Relaxed crystal structures

NaPt (R-3m), relaxed in r2SCAN:
{"group": "R-3m", "cell": {"a": 2.811, "c": 14.477}, "sites": [["Pt", "3a", 0, 0, 0], ["Na", "3b", 0, 0, 0.5]]}

RePt (R-3m), relaxed in r2SCAN:
{"group": "R-3m", "cell": {"a": 2.744, "c": 13.63}, "sites": [["Pt", "3a", 0, 0, 0], ["Re", "3b", 0, 0, 0.5]]}

RuPt (R-3m), relaxed in r2SCAN:
{"group": "R-3m", "cell": {"a": 2.731, "c": 13.364}, "sites": [["Pt", "3a", 0, 0, 0], ["Ru", "3b", 0, 0, 0.5]]}

RuPt (R-3m), relaxed in OFR2:
{"group": "R-3m", "cell": {"a": 2.723, "c": 13.293}, "sites": [["Pt", "3a", 0, 0, 0], ["Ru", "3b", 0, 0, 0.5]]}

MgPt (R-3m), relaxed in r2SCAN:
{"group": "R-3m", "cell": {"a": 2.968, "c": 12.625}, "sites": [["Pt", "3a", 0, 0, 0], ["Mg", "3b", 0, 0, 0.5]]}

WPt (R-3m), relaxed in r2SCAN:
{"group": "R-3m", "cell": {"a": 2.784, "c": 13.787}, "sites": [["Pt", "3a", 0, 0, 0], ["W", "3b", 0, 0, 0.5]]}

PtBe (R-3m), relaxed in r2SCAN:
{"group": "R-3m", "cell": {"a": 2.815, "c": 10.6}, "sites": [["Pt", "3a", 0, 0, 0], ["Be", "3b", 0, 0, 0.5]]}
